Relaxed surfaces of NaCaSi3Co3ZrMg (P4/nmm)

Miller indices refer to the conventional cell with roughly a = 3.8 Å, c = 51.2 Å. A slab's termination, or an adsorbate's site, needn't be the most stable one. Unless it was free, the lattice is the bulk crystal's, which may come from another functional.

A (001) slab (4 Ca, 12 Co, 4 Mg, 4 Na, 12 Si and 4 Zr atoms), relaxed in r2SCAN+rVV10 with the first 33 atoms held:
40
Lattice="3.7541 0 0 0 3.7541 0 0 0 63.7728" pbc="T T F"
Zr 0.939 0.939 12.355
Si 2.816 2.816 13.519
Co 2.816 0.939 14.725
Co 0.939 2.816 14.725
Si 0.939 0.939 15.929
Zr 2.816 2.816 17.093
Si 0.939 0.939 18.283
Co 2.816 0.939 19.469
Co 0.939 2.816 19.469
Si 2.816 2.816 20.674
Ca 0.939 0.939 21.923
Mg 2.816 2.816 24.064
Mg 0.939 0.939 25.65
Mg 2.816 2.816 27.359
Mg 0.939 0.939 28.945
Ca 2.816 2.816 31.086
Si 0.939 0.939 32.335
Co 2.816 0.939 33.541
Co 0.939 2.816 33.541
Si 2.816 2.816 34.726
Zr 0.939 0.939 35.916
Si 2.816 2.816 37.08
Co 2.816 0.939 38.284
Co 0.939 2.816 38.284
Si 0.939 0.939 39.49
Zr 2.816 2.816 40.654
Si 0.939 0.939 41.843
Co 2.816 0.939 43.028
Co 0.939 2.816 43.028
Si 2.816 2.816 44.235
Ca 0.939 0.939 45.499
Na 2.816 2.816 48.328
Na 0.939 0.939 50.968
Ca 2.816 2.816 7.526
Si 0.939 0.939 8.757
Co 2.816 0.939 9.987
Co 0.939 2.816 9.987
Si 2.816 2.816 11.166
Na 2.816 2.816 53.595
Na 0.939 0.939 56.221

A (117) slab (20 Ca, 60 Co, 20 Mg, 20 Na, 60 Si and 20 Zr atoms), relaxed in r2SCAN+rVV10 with the first 99 atoms held:
200
Lattice="5.3091 0 0 2.6546 54.8265 0 0 0 29.5793" pbc="T T F"
Mg 2.655 17.02 11.774
Na 2.655 48.428 11.802
Zr 5.309 9.562 11.909
Si 5.309 33.332 12.007
Co 3.982 37.111 11.957
Co 6.636 37.111 11.957
Si 2.655 25.701 12.079
Si 2.655 10.681 12.312
Mg 5.309 18.512 12.311
Si 2.655 3.086 12.397
Co 1.327 6.884 12.355
Co 3.982 6.884 12.355
Zr 2.655 34.427 12.401
Na 5.309 42.547 12.505
Na 5.309 50.912 12.697
Zr 5.309 4.205 12.8
Co 3.982 31.748 12.847
Co 6.636 31.748 12.847
Si 5.309 35.546 12.804
Mg 2.655 20.12 12.891
Si 5.309 27.951 12.89
Si 5.309 12.931 13.122
Co 1.327 1.521 13.244
Co 3.982 1.521 13.244
Si 2.655 5.3 13.195
Zr 2.655 29.07 13.293
Mg 5.309 21.612 13.428
Na 2.655 45.031 13.4
Ca 2.655 14.106 13.545
Si 2.655 37.796 13.615
Co 1.327 26.385 13.737
Co 3.982 26.385 13.737
Si 5.309 30.165 13.688
Ca 2.655 53.573 13.656
Si 5.309 7.567 14.012
Co 1.327 11.347 13.962
Co 3.982 11.347 13.962
Ca 5.309 38.986 14.044
Si 5.309 54.763 14.084
Ca 2.655 23.627 14.154
Mg 5.309 16.12 14.271
Na 5.309 47.528 14.299
Zr 2.655 8.663 14.406
Si 2.655 32.433 14.504
Co 3.982 36.211 14.455
Co 6.636 36.211 14.455
Si 5.309 24.801 14.577
Si 5.309 9.781 14.809
Mg 2.655 17.612 14.809
Si 5.309 2.187 14.895
Co 1.327 5.985 14.852
Co 3.982 5.985 14.852
Zr 5.309 33.527 14.899
Na 2.655 41.647 15.002
Na 2.655 50.012 15.194
Zr 2.655 3.305 15.298
Co 3.982 30.848 15.344
Co 6.636 30.848 15.344
Si 2.655 34.646 15.302
Mg 5.309 19.221 15.388
Si 2.655 27.051 15.387
Si 2.655 12.031 15.62
Co 1.327 0.622 15.742
Co 3.982 0.622 15.742
Si 5.309 4.4 15.692
Zr 5.309 28.17 15.79
Mg 2.655 20.713 15.926
Na 5.309 44.131 15.897
Ca 5.309 13.206 16.043
Si 5.309 36.896 16.112
Co 1.327 25.486 16.234
Co 3.982 25.486 16.234
Si 2.655 29.265 16.185
Ca 5.309 52.673 16.153
Si 2.655 6.668 16.509
Co 1.327 10.447 16.46
Co 3.982 10.447 16.46
Ca 2.655 38.086 16.541
Si 2.655 53.863 16.582
Ca 5.309 22.727 16.651
Mg 2.655 15.22 16.768
Na 2.655 46.628 16.797
Zr 5.309 7.763 16.904
Si 5.309 31.533 17.002
Co 3.982 35.311 16.952
Co 6.636 35.311 16.952
Si 2.655 23.902 17.074
Co 1.327 5.085 17.35
Co 3.982 5.085 17.35
Si 2.655 8.882 17.307
Mg 5.309 16.712 17.306
Si 2.655 1.287 17.392
Zr 2.655 32.628 17.396
Na 5.309 40.747 17.5
Na 5.309 49.112 17.692
Zr 5.309 2.406 17.795
Co 3.982 29.948 17.842
Co 6.636 29.948 17.842
Si 5.309 33.746 17.799
Na 5.309 44.497 7.463
Si 5.309 14.585 8.033
Ca 2.654 15.803 8.244
Si 2.655 39.239 8.382
Na 2.655 46.914 8.473
Ca 5.31 40.461 8.561
Si 5.309 9.338 9.003
Co 1.375 13.165 8.989
Co 3.933 13.164 8.989
Mg 5.309 17.87 9.302
Na 5.308 49.414 9.341
Si 2.655 34.178 9.5
Co 4.035 37.924 9.457
Co 6.585 37.924 9.457
Zr 2.654 10.473 9.576
Si 5.309 11.594 9.714
Na 2.655 43.256 9.707
Si 5.309 4.048 9.828
Mg 2.654 19.401 9.844
Co 1.35 7.856 9.927
Co 3.959 7.856 9.927
Zr 5.309 35.332 10.061
Na 2.655 51.982 10.187
Si 2.654 28.864 10.345
Si 2.655 36.414 10.266
Mg 5.309 20.987 10.414
Co 4.004 32.685 10.407
Co 6.615 32.686 10.408
Zr 2.655 5.258 10.451
Si 5.309 6.25 10.603
Si 2.654 13.842 10.628
Co 1.307 2.591 10.787
Co 4.002 2.591 10.787
Na 5.309 45.882 10.856
Ca 5.309 14.971 10.977
Mg 2.655 22.5 11.015
Zr 5.309 30.073 10.955
Ca 5.309 54.785 10.985
Si 2.655 31.085 11.1
Si 5.309 38.698 11.072
Co 1.37 27.393 11.321
Co 3.939 27.393 11.321
Co 1.31 12.222 11.449
Co 3.999 12.223 11.449
Ca 5.309 24.757 11.401
Ca 2.655 39.816 11.366
Si 5.309 0.96 11.511
Si 2.654 8.477 11.549
Mg 2.655 18.351 17.86
Si 5.309 26.148 17.861
Si 2.655 3.494 18.15
Si 5.309 11.043 18.196
Co 3.965 54.583 18.25
Zr 2.655 27.291 18.28
Co 6.653 54.583 18.25
Na 2.655 43.206 18.426
Mg 5.309 19.878 18.551
Si 5.309 28.353 18.643
Co 1.343 24.616 18.744
Co 3.966 24.616 18.744
Si 2.655 35.863 18.681
Ca 2.654 12.072 18.778
Ca 2.654 51.857 18.836
Co 1.304 9.395 18.907
Co 4.005 9.395 18.907
Si 5.309 5.734 19.096
Si 5.309 52.999 19.124
Zr 2.655 6.734 19.249
Mg 5.309 14.348 19.205
Ca 2.655 21.886 19.235
Ca 5.309 36.843 19.213
Na 5.31 45.796 19.32
Co 3.964 34.239 19.415
Co 6.655 34.239 19.415
Si 5.309 22.999 19.577
Si 2.655 30.584 19.592
Zr 5.309 31.572 19.747
Co 1.36 4.138 19.774
Co 3.949 4.138 19.774
Mg 2.655 15.875 19.77
Si 5.309 7.938 19.871
Si 5.309 0.436 19.955
Zr 2.655 1.515 20.136
Co 4.007 28.98 20.266
Co 6.612 28.979 20.266
Mg 5.309 17.431 20.369
Si 2.655 32.782 20.371
Na 2.654 48.427 20.421
Si 2.655 25.248 20.474
Zr 5.309 26.361 20.608
Si 5.309 2.672 20.701
Co 4.029 53.743 20.747
Co 6.589 53.743 20.747
Mg 2.655 18.987 20.879
Co 1.278 23.686 21.213
Co 4.032 23.686 21.213
Si 2.655 27.5 21.19
Ca 5.309 51.222 21.604
Si 2.654 52.412 21.817
Ca 5.309 21.058 21.994
Si 2.655 22.273 22.179

A (103) slab (12 Ca, 36 Co, 12 Mg, 12 Na, 36 Si and 12 Zr atoms), relaxed in r2SCAN+rVV10 with the first 61 atoms held:
120
Lattice="3.7541 0 0 0 52.7968 0 0 0 28.9589" pbc="T T F"
Co 2.816 31.871 11.832
Si 2.816 40.382 11.769
Zr 0.939 15.002 11.992
Mg 2.816 23.761 11.983
Co 0.939 41.541 12.022
Si 2.816 6.474 12.051
Si 0.939 33.03 12.085
Co 0.939 7.653 12.308
Na 0.939 52.291 12.448
Co 2.816 17.322 12.498
Ca 2.816 43.955 12.549
Si 0.939 35.329 12.587
Mg 2.816 26.981 12.686
Zr 2.816 9.972 12.815
Si 0.939 18.5 12.755
Co 2.816 36.505 12.844
Co 0.939 12.288 13.32
Zr 0.939 38.82 13.35
Si 2.816 30.293 13.409
Mg 0.939 21.811 13.478
Ca 0.939 4.838 13.615
Si 2.816 13.464 13.577
Co 0.939 31.471 13.666
Na 2.816 49.298 13.716
Co 2.816 41.14 13.856
Co 2.816 7.252 14.142
Si 2.816 15.763 14.079
Si 0.939 42.319 14.113
Mg 0.939 25.031 14.181
Zr 2.816 33.791 14.173
Co 0.939 16.922 14.332
Si 0.939 8.41 14.395
Co 0.939 36.105 14.678
Na 2.816 1.674 14.845
Si 0.939 10.709 14.897
Ca 2.816 19.319 14.856
Si 2.816 37.283 14.935
Ca 0.939 28.672 14.976
Na 0.939 46.318 14.987
Co 2.816 11.887 15.154
Si 2.816 39.582 15.437
Co 2.816 31.07 15.5
Si 2.816 5.673 15.719
Zr 0.939 14.201 15.659
Mg 2.816 22.961 15.651
Co 0.939 40.74 15.69
Si 0.939 32.229 15.753
Co 0.939 6.852 15.976
Na 0.939 51.491 16.116
Co 2.816 16.521 16.166
Ca 2.816 43.154 16.217
Si 0.939 34.528 16.255
Si 0.939 17.699 16.423
Mg 2.816 26.18 16.354
Zr 2.816 9.172 16.482
Co 2.816 35.704 16.512
Co 0.939 11.487 16.988
Zr 0.939 38.02 17.017
Mg 0.939 21.011 17.146
Si 2.816 29.492 17.077
Si 2.816 12.663 17.245
Na 2.816 5.71 6.357
Na 0.939 2.644 7.889
Si 2.816 8.111 8.082
Co 0.939 8.901 8.741
Zr 2.816 10.765 9.268
Si 2.816 31.862 9.407
Ca 0.939 6.075 9.658
Co 0.939 13.04 9.759
Si 2.816 14.18 9.789
Mg 0.939 22.662 9.897
Na 2.816 50.56 9.941
Co 0.939 32.574 10.021
Si 2.816 16.539 10.318
Co 2.816 8.128 10.473
Mg 0.939 25.804 10.624
Zr 2.816 34.528 10.618
Si 0.939 9.238 10.849
Co 0.939 17.537 10.788
Ca 2.816 19.795 10.751
Ca 0.939 29.768 11.037
Na 2.816 2.66 11.079
Co 0.939 36.902 11.104
Si 2.816 38.044 11.173
Si 0.939 11.523 11.29
Na 0.939 47.362 11.254
Co 2.816 12.701 11.517
Co 0.939 30.714 17.352
Na 2.816 48.305 17.388
Co 2.816 40.375 17.518
Si 2.816 14.955 17.643
Co 2.816 6.634 17.69
Mg 0.939 24.2 17.736
Ca 0.939 4.58 17.81
Zr 2.816 33.052 17.934
Si 0.939 41.528 17.876
Co 0.939 16.074 18.007
Si 0.939 7.631 18.167
Co 0.939 35.298 18.312
Si 2.816 36.476 18.53
Si 0.939 9.985 18.696
Co 2.816 11.118 18.741
Ca 2.816 18.195 18.805
Na 0.939 45.131 18.777
Co 2.816 30.498 19.035
Si 2.816 38.756 18.975
Ca 0.939 28.258 19.129
Zr 0.939 13.449 19.221
Mg 2.816 22.208 19.19
Co 0.939 39.834 19.369
Si 0.939 31.48 19.542
Co 2.816 15.355 19.746
Mg 2.816 25.352 19.815
Si 0.939 33.862 20.097
Co 2.816 34.983 20.079
Ca 2.816 41.803 20.273
Si 0.939 16.086 20.394
Zr 0.939 37.157 20.573
Co 2.816 39.045 21.096
Si 0.939 39.776 21.785

A (103) slab (20 Ca, 60 Co, 20 Mg, 20 Na, 60 Si and 20 Zr atoms), relaxed in r2SCAN+rVV10 with the first 61 atoms held:
200
Lattice="3.7541 0 0 0 52.7968 0 0 0 36.2943" pbc="T T F"
Si 2.816 39.582 15.437
Co 2.816 31.07 15.5
Si 2.816 5.673 15.719
Zr 0.939 14.201 15.659
Mg 2.816 22.961 15.651
Co 0.939 40.74 15.69
Si 0.939 32.229 15.753
Co 0.939 6.852 15.976
Na 0.939 51.491 16.116
Co 2.816 16.521 16.166
Ca 2.816 43.154 16.217
Si 0.939 34.528 16.255
Si 0.939 17.699 16.423
Mg 2.816 26.18 16.354
Zr 2.816 9.172 16.482
Co 2.816 35.704 16.512
Co 0.939 11.487 16.988
Zr 0.939 38.02 17.017
Mg 0.939 21.011 17.146
Si 2.816 29.492 17.077
Si 2.816 12.663 17.245
Ca 0.939 4.037 17.283
Co 0.939 30.67 17.334
Na 2.816 48.497 17.384
Co 2.816 40.339 17.524
Si 2.816 14.962 17.747
Co 2.816 6.451 17.81
Mg 0.939 24.231 17.849
Zr 2.816 32.99 17.841
Si 0.939 41.518 17.781
Co 0.939 16.121 18
Si 0.939 7.61 18.063
Co 0.939 35.304 18.346
Na 2.816 0.873 18.513
Ca 2.816 18.519 18.523
Si 0.939 9.908 18.565
Ca 0.939 27.872 18.644
Si 2.816 36.482 18.603
Na 0.939 45.517 18.654
Co 2.816 11.086 18.822
Si 2.816 38.781 19.105
Co 2.816 30.269 19.168
Zr 0.939 13.4 19.327
Mg 2.816 22.16 19.318
Si 2.816 4.872 19.386
Si 0.939 31.428 19.421
Co 0.939 39.939 19.358
Co 0.939 6.051 19.644
Co 2.816 15.721 19.834
Na 0.939 50.69 19.784
Si 0.939 33.727 19.923
Ca 2.816 42.353 19.885
Mg 2.816 25.38 20.021
Si 0.939 16.898 20.091
Zr 2.816 8.371 20.15
Co 2.816 34.903 20.18
Co 0.939 10.686 20.656
Si 2.816 28.691 20.744
Zr 0.939 37.219 20.685
Mg 0.939 20.21 20.814
Si 2.816 11.862 20.913
Na 2.816 6.1 6.157
Na 0.939 3.005 7.592
Si 2.816 8.342 8.064
Co 0.939 9.114 8.764
Zr 2.816 10.992 9.273
Si 2.816 32.084 9.44
Ca 0.939 6.256 9.49
Si 2.816 14.08 9.715
Co 0.939 12.991 9.822
Mg 0.939 22.642 10.061
Co 0.939 32.808 10.12
Na 2.816 50.417 10.072
Si 2.816 16.479 10.242
Co 2.816 8.244 10.452
Ca 2.816 19.62 10.506
Zr 2.816 34.725 10.64
Mg 0.939 25.818 10.717
Co 0.939 17.444 10.767
Na 2.816 2.939 10.862
Si 0.939 9.303 10.891
Ca 0.939 29.953 10.884
Si 2.816 37.895 11.072
Na 0.939 47.088 11.066
Co 0.939 36.799 11.156
Si 0.939 11.56 11.414
Co 2.816 12.725 11.6
Si 2.816 40.289 11.613
Co 2.816 31.993 11.83
Si 2.816 6.511 11.897
Zr 0.939 14.928 11.901
Ca 2.816 43.328 11.859
Co 0.939 41.254 12.142
Mg 2.816 23.822 12.185
Si 0.939 33.074 12.242
Co 0.939 7.649 12.294
Na 0.939 52.656 12.344
Co 2.816 17.28 12.444
Mg 2.816 27.315 12.574
Si 0.939 18.532 12.68
Si 0.939 35.348 12.734
Zr 2.816 10.019 12.88
Co 2.816 36.52 12.929
Mg 0.939 21.586 13.181
Si 2.816 30.282 13.302
Zr 0.939 38.737 13.259
Co 0.939 12.338 13.441
Ca 0.939 4.887 13.549
Na 2.816 49.37 13.582
Si 2.816 13.499 13.652
Co 0.939 31.442 13.672
Co 2.816 41.075 13.821
Co 2.816 7.215 14.089
Si 2.816 15.797 14.075
Si 0.939 42.318 14.07
Mg 0.939 25.191 14.161
Zr 2.816 33.825 14.223
Co 0.939 16.949 14.305
Si 0.939 8.388 14.388
Na 0.939 45.99 14.501
Na 2.816 1.748 14.829
Ca 2.816 19.295 14.811
Co 0.939 36.151 14.756
Si 0.939 10.69 14.928
Ca 0.939 28.718 14.96
Si 2.816 37.307 14.98
Co 2.816 11.879 15.192
Ca 0.939 3.287 21.049
Co 0.939 29.851 20.994
Na 2.816 47.641 21.12
Co 2.816 39.538 21.208
Si 2.816 14.187 21.432
Co 2.816 5.641 21.507
Zr 2.816 32.145 21.482
Si 0.939 40.71 21.471
Si 0.939 6.793 21.731
Co 0.939 15.361 21.721
Mg 0.939 23.464 21.725
Co 0.939 34.502 21.972
Si 0.939 9.078 22.184
Ca 2.816 17.676 22.219
Si 2.816 35.691 22.24
Co 2.816 10.239 22.406
Ca 0.939 27.088 22.36
Na 0.939 44.599 22.38
Na 2.816 0.409 22.701
Si 2.816 37.992 22.791
Zr 0.939 12.576 22.947
Co 2.816 29.421 22.865
Mg 2.816 21.159 23.051
Si 0.939 30.57 23.087
Co 0.939 39.165 23.099
Si 2.816 4.111 23.17
Co 0.939 5.354 23.394
Co 2.816 14.962 23.522
Si 0.939 32.871 23.495
Na 0.939 49.875 23.502
Ca 2.816 41.469 23.647
Co 2.816 34.03 23.712
Zr 2.816 7.668 23.915
Si 0.939 16.125 23.911
Mg 2.816 24.847 24.092
Co 0.939 9.877 24.233
Zr 0.939 36.348 24.289
Si 2.816 11.051 24.421
Si 2.816 27.839 24.499
Mg 0.939 19.053 24.647
Co 0.939 29.096 24.727
Na 2.816 46.611 24.758
Si 2.816 13.318 24.936
Co 2.816 38.716 24.895
Mg 0.939 22.564 25.022
Co 2.816 5.177 25.093
Zr 2.816 31.437 25.252
Si 0.939 39.851 25.306
Ca 0.939 3.171 25.373
Co 0.939 14.391 25.36
Si 0.939 6.149 25.61
Co 0.939 33.632 25.552
Si 2.816 34.797 25.74
Co 2.816 9.62 26.009
Si 0.939 8.537 26.127
Ca 2.816 16.424 26.331
Si 2.816 37.046 26.286
Na 0.939 43.373 26.258
Co 2.816 28.937 26.405
Zr 0.939 11.638 26.543
Mg 2.816 20.565 26.497
Ca 0.939 26.778 26.703
Co 0.939 38.094 26.721
Si 0.939 29.895 26.932
Co 2.816 13.562 27.061
Mg 2.816 23.74 27.157
Co 2.816 33.367 27.328
Si 0.939 32.287 27.451
Si 0.939 14.281 27.747
Ca 2.816 40.028 27.723
Zr 0.939 35.338 27.894
Co 2.816 37.237 28.418
Si 0.939 37.957 29.129

A (107) slab (16 Ca, 48 Co, 16 Mg, 16 Na, 48 Si and 16 Zr atoms), relaxed in r2SCAN+rVV10 with the first 112 atoms held:
160
Lattice="3.7541 0 0 0 57.8899 0 0 0 32.7894" pbc="T T F"
Si 2.816 14.376 11.826
Mg 2.816 22.645 11.825
Co 2.816 10.354 11.884
Ca 0.939 2.221 11.953
Si 0.939 35.385 11.996
Co 0.939 31.38 12.062
Na 2.816 56.739 12.342
Co 0.939 15.433 12.365
Zr 2.816 7.391 12.481
Co 2.816 36.458 12.543
Si 2.816 40.481 12.486
Ca 0.939 28.341 12.621
Mg 0.939 20.379 12.778
Na 0.939 53.534 12.816
Zr 0.939 12.465 12.959
Co 0.939 41.538 13.024
Co 2.816 4.423 13.075
Zr 2.816 33.496 13.141
Mg 2.816 25.581 13.321
Na 2.816 50.317 13.284
Ca 2.816 17.62 13.479
Si 0.939 5.479 13.613
Co 0.939 9.502 13.556
Zr 0.939 38.57 13.619
Co 2.816 30.528 13.735
Na 0.939 47.112 13.757
Co 2.816 14.581 14.037
Si 2.816 10.575 14.103
Ca 2.816 43.739 14.146
Si 2.816 2.496 14.2
Co 0.939 35.606 14.216
Mg 0.939 23.316 14.274
Si 0.939 31.584 14.273
Si 0.939 15.655 14.584
Co 0.939 3.571 14.748
Si 0.939 7.575 14.681
Co 2.816 40.686 14.697
Si 2.816 36.681 14.763
Si 2.816 28.601 14.86
Co 2.816 8.65 15.229
Si 2.816 12.672 15.171
Mg 2.816 20.94 15.17
Si 0.939 41.761 15.244
Ca 0.939 0.517 15.299
Si 0.939 33.681 15.341
Co 0.939 29.676 15.407
Co 0.939 13.729 15.71
Na 2.816 55.034 15.687
Zr 2.816 5.687 15.826
Si 2.816 38.777 15.831
Co 2.816 34.754 15.888
Ca 0.939 26.637 15.966
Mg 0.939 18.675 16.123
Na 0.939 51.83 16.161
Zr 0.939 10.76 16.304
Co 2.816 2.719 16.42
Co 0.939 39.833 16.369
Zr 2.816 31.792 16.486
Na 2.816 48.613 16.629
Mg 2.816 23.877 16.666
Ca 2.816 15.916 16.824
Co 0.939 7.798 16.901
Si 0.939 3.775 16.958
Zr 0.939 36.866 16.964
Co 2.816 28.824 17.08
Na 0.939 45.408 17.102
Si 2.816 8.871 17.448
Co 2.816 12.877 17.382
Si 2.816 0.792 17.545
Ca 2.816 42.035 17.491
Mg 0.939 21.612 17.619
Si 0.939 29.88 17.618
Co 0.939 33.902 17.561
Si 0.939 13.951 17.929
Si 0.939 5.871 18.026
Co 2.816 38.981 18.042
Co 0.939 1.867 18.093
Si 2.816 34.977 18.108
Si 2.816 26.897 18.205
Si 2.816 10.968 18.516
Mg 2.816 19.236 18.515
Co 2.816 6.946 18.574
Si 0.939 40.056 18.589
Ca 0.939 56.703 18.644
Si 0.939 31.977 18.686
Co 0.939 27.971 18.752
Na 2.816 53.33 19.032
Co 0.939 12.025 19.055
Zr 2.816 3.982 19.171
Co 2.816 33.05 19.233
Si 2.816 37.073 19.176
Ca 0.939 24.933 19.311
Mg 0.939 16.971 19.468
Na 0.939 50.125 19.506
Zr 0.939 9.056 19.649
Co 0.939 38.129 19.714
Co 2.816 1.015 19.765
Zr 2.816 30.088 19.831
Mg 2.816 22.173 20.011
Na 2.816 46.909 19.974
Co 0.939 6.094 20.246
Ca 2.816 14.211 20.169
Si 0.939 2.071 20.303
Zr 0.939 35.162 20.309
Co 2.816 27.119 20.425
Na 0.939 43.704 20.448
Co 2.816 11.173 20.727
Si 2.816 7.167 20.793
Ca 2.816 40.331 20.836
Co 0.939 32.198 20.906
Mg 0.939 19.908 20.964
Si 0.939 28.176 20.963
Si 2.816 6.885 7.409
Si 2.816 32.937 8.055
Co 0.939 7.412 8.264
Ca 0.939 4.544 8.372
Co 0.939 33.468 8.894
Na 2.816 1.003 8.955
Ca 0.939 30.565 9.038
Zr 2.816 9.079 9.262
Na 0.939 55.482 9.518
Co 2.816 6.227 9.747
Zr 2.816 35.143 9.897
Mg 2.816 27.481 9.981
Na 2.816 52.12 9.983
Co 0.939 11.164 10.311
Si 0.939 7.178 10.395
Co 2.816 32.312 10.393
Na 0.939 48.826 10.527
Si 2.816 12.264 10.651
Si 2.816 4.218 10.767
Mg 0.939 25.081 10.971
Si 0.939 33.279 11.03
Co 0.939 37.286 10.965
Si 2.816 38.373 11.317
Co 0.939 5.246 11.401
Si 0.939 9.286 11.391
Si 2.816 30.317 11.436
Si 0.939 12.236 21.352
Si 2.816 33.267 21.4
Co 2.816 37.303 21.381
Si 0.939 4.179 21.472
Co 2.816 5.267 21.824
Si 2.816 9.274 21.761
Mg 2.816 17.472 21.817
Si 0.939 38.354 22.014
Si 0.939 30.29 22.138
Co 0.939 10.241 22.396
Si 2.816 35.376 22.39
Co 2.816 31.389 22.479
Mg 0.939 15.069 22.809
Zr 0.939 7.41 22.892
Co 0.939 36.331 23.034
Zr 0.939 33.481 23.532
Ca 2.816 11.989 23.752
Co 2.816 9.087 23.896
Ca 2.816 38.007 24.356
Co 2.816 35.152 24.522
Si 0.939 9.615 24.735
Si 0.939 35.691 25.374

A (100) slab (12 Ca, 36 Co, 12 Mg, 12 Na, 36 Si and 12 Zr atoms), relaxed in r2SCAN+rVV10 with the first 40 atoms held:
120
Lattice="3.7541 0 0 0 51.5816 0 0 0 24.4053" pbc="T T F"
Na 2.816 1.327 11.264
Ca 2.816 6.796 11.264
Co 0.939 9.267 11.264
Si 2.816 10.453 11.264
Si 2.816 12.805 11.264
Co 0.939 14.012 11.264
Zr 2.816 16.38 11.264
Co 0.939 18.755 11.264
Si 2.816 19.96 11.264
Mg 2.816 23.35 11.264
Mg 2.816 26.646 11.264
Ca 2.816 30.373 11.264
Co 0.939 32.827 11.264
Si 2.816 34.013 11.264
Si 2.816 36.366 11.264
Co 0.939 37.57 11.264
Zr 2.816 39.94 11.264
Co 0.939 42.314 11.264
Si 2.816 43.521 11.264
Na 2.816 47.614 11.264
Na 0.939 3.967 13.141
Si 0.939 8.061 13.141
Co 2.816 9.267 13.141
Zr 0.939 11.642 13.141
Co 2.816 14.012 13.141
Si 0.939 15.216 13.141
Si 0.939 17.569 13.141
Co 2.816 18.755 13.141
Ca 0.939 21.209 13.141
Mg 0.939 24.936 13.141
Mg 0.939 28.232 13.141
Si 0.939 31.621 13.141
Co 2.816 32.827 13.141
Zr 0.939 35.202 13.141
Co 2.816 37.57 13.141
Si 0.939 38.776 13.141
Si 0.939 41.129 13.141
Co 2.816 42.314 13.141
Ca 0.939 44.785 13.141
Na 0.939 50.255 13.141
Ca 2.816 7.614 6.984
Si 2.816 19.288 7.087
Si 2.816 42.794 7.05
Ca 2.816 30.832 7.169
Si 2.816 10.583 7.385
Si 2.816 13.023 7.352
Si 2.816 34.068 7.411
Si 2.816 36.511 7.378
Co 0.939 18.36 7.52
Mg 2.816 23.524 7.524
Co 0.939 41.896 7.517
Na 2.816 47.526 7.464
Co 0.939 14.105 7.614
Zr 2.816 16.378 7.625
Co 0.939 37.615 7.616
Zr 2.816 39.929 7.634
Na 2.816 1.471 7.65
Co 0.939 9.515 7.68
Mg 2.816 26.743 7.664
Co 0.939 32.972 7.663
Na 0.939 4.463 8.993
Ca 0.939 20.956 9.022
Ca 0.939 44.434 9.018
Si 0.939 8.07 9.345
Zr 0.939 11.747 9.312
Mg 0.939 28.492 9.269
Zr 0.939 35.269 9.325
Co 2.816 9.34 9.368
Co 2.816 14.013 9.418
Co 2.816 18.693 9.379
Mg 0.939 24.984 9.424
Si 0.939 31.583 9.371
Co 2.816 32.857 9.378
Co 2.816 37.555 9.412
Si 0.939 38.755 9.444
Co 2.816 42.24 9.377
Na 0.939 50.242 9.36
Si 0.939 15.211 9.454
Si 0.939 17.533 9.492
Si 0.939 41.081 9.495
Si 2.816 10.5 14.911
Si 2.816 34.049 14.913
Na 2.816 1.34 15.045
Co 0.939 9.342 15.028
Si 2.816 12.826 14.961
Co 0.939 14.026 14.993
Co 0.939 18.725 15.027
Si 2.816 19.999 15.034
Mg 2.816 26.597 14.981
Co 0.939 32.889 15.026
Si 2.816 36.37 14.951
Co 0.939 37.569 14.987
Co 0.939 42.241 15.037
Zr 2.816 16.312 15.081
Mg 2.816 23.089 15.136
Zr 2.816 39.835 15.094
Si 2.816 43.512 15.06
Ca 2.816 7.147 15.387
Ca 2.816 30.625 15.383
Na 2.816 47.119 15.412
Co 2.816 18.61 16.743
Mg 0.939 24.838 16.741
Co 2.816 42.067 16.725
Zr 0.939 11.652 16.772
Co 2.816 13.967 16.79
Zr 0.939 35.204 16.78
Co 2.816 37.476 16.791
Na 0.939 50.111 16.755
Na 0.939 4.055 16.941
Co 2.816 9.685 16.888
Mg 0.939 28.058 16.881
Co 2.816 33.222 16.885
Si 0.939 15.07 17.027
Si 0.939 17.514 16.994
Si 0.939 40.999 17.02
Si 0.939 38.559 17.053
Ca 0.939 20.75 17.236
Si 0.939 32.294 17.319
Si 0.939 8.788 17.355
Ca 0.939 43.968 17.421
